Relaxed crystal structures

SOBr2 (P21/c), relaxed in r2SCAN+D4:
{"group": "P2_1/c", "cell": {"a": 9.053, "b": 6.054, "c": 7.919, "beta": 99.26}, "sites": [["S", "4e", 0.153, 0.057, 0.2608], ["Br", "4e", 0.2476, 0.7452, 0.9145], ["Br", "4e", 0.3748, 0.1995, 0.2115], ["O", "4e", 0.0915, 0.2045, 0.3758]]}

TeS7Cl2 (Cm), relaxed in r2SCAN+D4:
{"group": "Cm", "cell": {"a": 13.437, "b": 8.74, "c": 5.484, "beta": 109.14}, "sites": [["Te", "2a", 0.2106, 0, 0.992], ["Cl", "2a", 0.3402, 0, 0.4461], ["Cl", "2a", 0.0563, 0, 0.615], ["S", "4b", 0.1442, 0.2227, 0.1799], ["S", "4b", 1.0054, 0.2885, 0.93], ["S", "4b", 0.8854, 0.1886, 0.0368], ["S", "2a", 0.8265, 0, 0.8125]]}

Te7SCl2 (Cm), relaxed in r2SCAN+D4:
{"group": "Cm", "cell": {"a": 15.442, "b": 10.231, "c": 4.778, "beta": 105.16}, "sites": [["Te", "2a", 0, 0, 0], ["Te", "4b", 0.0249, 0.2207, 0.3787], ["Te", "4b", 0.1851, 0.3086, 0.3355], ["Te", "4b", 0.3221, 0.1935, 0.749], ["S", "2a", 0.368, 0, 0.5345], ["Cl", "2a", 0.1548, 0, 0.9857], ["Cl", "2a", 0.8454, 0, 0.1434]]}

N2S3Cl2 (P1), relaxed in r2SCAN+D4:
{"group": "P1", "cell": {"a": 6.158, "b": 6.364, "c": 4.468, "alpha": 87.86, "beta": 71.44, "gamma": 81.97}, "sites": [["S", "1a", 0.309, 0.5, 0.3], ["S", "1a", 0.6201, 0.4398, 0.4226], ["S", "1a", 0.3979, 0.8498, 0.5659], ["N", "1a", 0.2502, 0.743, 0.3805], ["N", "1a", 0.5782, 0.6638, 0.6074], ["Cl", "1a", 0.0664, 0.3371, 0.6853], ["Cl", "1a", 0.5955, 0.0669, 0.0835]]}

Te7SCl2 (P1), relaxed in r2SCAN+D4:
{"group": "P1", "cell": {"a": 9.109, "b": 9.017, "c": 4.928, "alpha": 103.53, "beta": 104.48, "gamma": 69.91}, "sites": [["Te", "1a", 0, 0, 0], ["S", "1a", 0.8507, 0.2214, 0.3373], ["Te", "1a", 0.247, 0.8093, 0.3697], ["Te", "1a", 0.8775, 0.466, 0.2926], ["Te", "1a", 0.5052, 0.8722, 0.3155], ["Te", "1a", 0.1218, 0.523, 0.7194], ["Te", "1a", 0.5463, 0.12, 0.7436], ["Te", "1a", 0.4024, 0.3962, 0.5169], ["Cl", "1a", 0.1617, 0.1563, 0.9735], ["Cl", "1a", 0.8517, 0.8407, 0.1588]]}

Te7SCl2 (P1), relaxed in r2SCAN+D4:
{"group": "P1", "cell": {"a": 9.21, "b": 9.139, "c": 4.785, "alpha": 103.64, "beta": 101.9, "gamma": 68.5}, "sites": [["Te", "1a", 0, 0, 0], ["Te", "1a", 0.8171, 0.2534, 0.3979], ["Te", "1a", 0.2387, 0.8025, 0.3605], ["Te", "1a", 0.903, 0.5, 0.3704], ["Te", "1a", 0.4955, 0.8614, 0.3084], ["S", "1a", 0.1295, 0.506, 0.728], ["Te", "1a", 0.5265, 0.1146, 0.7393], ["Te", "1a", 0.3741, 0.389, 0.5187], ["Cl", "1a", 0.1625, 0.1536, 0.9877], ["Cl", "1a", 0.8457, 0.8487, 0.1604]]}
